Relaxed point defects in Ni3Si4 (C2/m)

Each is one defect in a periodic cell, named by the atoms that it adds and removes. Nearby atoms may have rearranged, and its site needn't be the most stable one. Unless it was free, the lattice is the bulk crystal's, which may come from another functional.

One Ni vacancy (Ni26Si36), relaxed in r2SCAN:
62
Lattice="-6.5532 -5.4218 4.4587 13.1064 0 -8.9173 9.6009 0 4.5429" pbc="T T T"
Ni 13.105 0 -8.868
Si 11.574 -1.816 -5.922
Ni 9.997 0 -5.914
Si 17.042 0 -5.863
Si 8.686 -1.809 -5.247
Si 14.04 0 -5.248
Ni 6.552 -1.79 -4.443
Ni 11.921 0 -4.426
Si 9.831 -3.67 -3.611
Si 15.183 -1.797 -3.64
Si 9.787 0 -3.634
Si 20.566 0 -3.579
Si 6.905 -3.664 -2.964
Ni 13.878 -3.605 -2.963
Ni 8.49 -1.847 -2.965
Si 6.909 0 -2.952
Ni 13.867 0 -2.953
Si 12.279 -1.807 -2.948
Ni 19.246 -1.815 -2.913
Si 17.649 0 -2.942
Ni 8.838 -3.742 -1.51
Si 5.021 -3.605 -1.464
Si 5.046 0 -1.461
Si 15.811 -3.622 -1.373
Ni 3.435 -1.786 -1.428
Si 10.42 -1.803 -1.441
Ni 14.225 -1.808 -1.394
Ni 8.834 0 -1.437
Si 15.812 0 -1.409
Si 2.133 -3.613 -0.789
Si 7.537 -1.838 -0.784
Si 12.898 -3.615 -0.741
Si 12.898 0 -0.73
Si 2.141 0 -0.592
Ni -0.001 -3.632 0.016
Ni 10.755 -3.583 0.042
Ni 5.401 -1.822 0.015
Ni 10.765 0 0.057
Si 8.629 -3.625 0.819
Si 3.278 -1.751 0.847
Si 14.017 -1.805 0.892
Si 8.641 0 0.856
Ni 1.937 -3.575 1.493
Si 5.725 -3.615 1.51
Ni 12.693 -3.606 1.546
Si 0.351 -1.757 1.494
Ni 7.325 -1.817 1.495
Si 5.74 0 1.486
Si 11.099 -1.801 1.568
Ni 12.683 0 1.558
Ni 2.284 -1.68 2.948
Ni -3.119 -3.635 3.03
Si 3.867 -3.619 3.018
Ni 7.671 -3.614 3.064
Si 9.258 -1.799 3.086
Ni 7.667 0 3.053
Si 0.984 -3.584 3.675
Si 6.345 -1.806 3.718
Ni -1.152 -3.599 4.474
Ni 4.202 -1.838 4.501
Si 7.463 -3.617 5.351
Si 4.545 -3.621 6.027

One Si vacancy (Ni27Si35), relaxed in r2SCAN:
62
Lattice="-6.5532 -5.4218 4.4587 13.1064 0 -8.9173 9.6009 0 4.5429" pbc="T T T"
Ni 15.058 0 -7.47
Si 11.586 -1.82 -5.898
Ni 10.042 0 -5.905
Si 16.885 0 -5.891
Si 8.682 -1.816 -5.268
Ni 6.556 -1.851 -4.44
Ni 17.292 -1.792 -4.398
Ni 11.922 0 -4.384
Si 15.092 -1.738 -3.666
Si 9.809 -3.614 -3.65
Si 9.799 0 -3.646
Si 20.576 0 -3.582
Ni 8.482 -1.79 -2.992
Si 12.316 -1.809 -2.97
Si 6.889 0 -3
Si 6.92 -3.666 -2.908
Ni 13.861 -3.617 -2.943
Ni 19.225 -1.793 -2.92
Ni 13.832 0 -2.896
Si 17.638 0 -2.899
Ni 8.88 -3.577 -1.465
Ni 3.472 -1.814 -1.466
Si 5.054 0 -1.476
Si 5.033 -3.602 -1.439
Si 15.808 -3.612 -1.424
Si 10.465 -1.809 -1.44
Ni 14.236 -1.816 -1.384
Ni 8.877 0 -1.431
Si 15.809 0 -1.364
Si 2.129 -3.606 -0.809
Si 7.538 -1.802 -0.768
Si 2.136 0 -0.809
Si 12.887 -3.617 -0.738
Si 12.911 0 -0.729
Ni 0.003 -3.571 0.018
Ni 5.393 -1.776 0.026
Ni 10.739 -3.629 0.061
Ni 10.783 0 0.06
Si 8.539 -3.684 0.793
Si 3.256 -1.807 0.809
Si 14.029 -1.832 0.893
Si 8.643 0 0.852
Ni 1.929 -3.632 1.467
Si 5.763 -3.613 1.489
Ni 12.672 -3.629 1.538
Ni 7.308 -1.805 1.516
Si 11.113 -1.804 1.531
Ni 12.707 0 1.547
Si 0.367 -1.756 1.551
Si 5.699 0 1.567
Ni -3.081 -3.608 2.992
Si 3.912 -3.612 3.019
Ni 2.327 -1.845 2.994
Si 9.255 -1.81 3.034
Ni 7.683 -3.606 3.075
Ni 7.669 0 3.058
Si 0.985 -3.62 3.69
Si 6.334 -1.805 3.721
Ni -1.16 -3.646 4.485
Ni 9.602 0 4.533
Si 7.475 -3.59 5.352
Si 4.56 -3.618 5.99
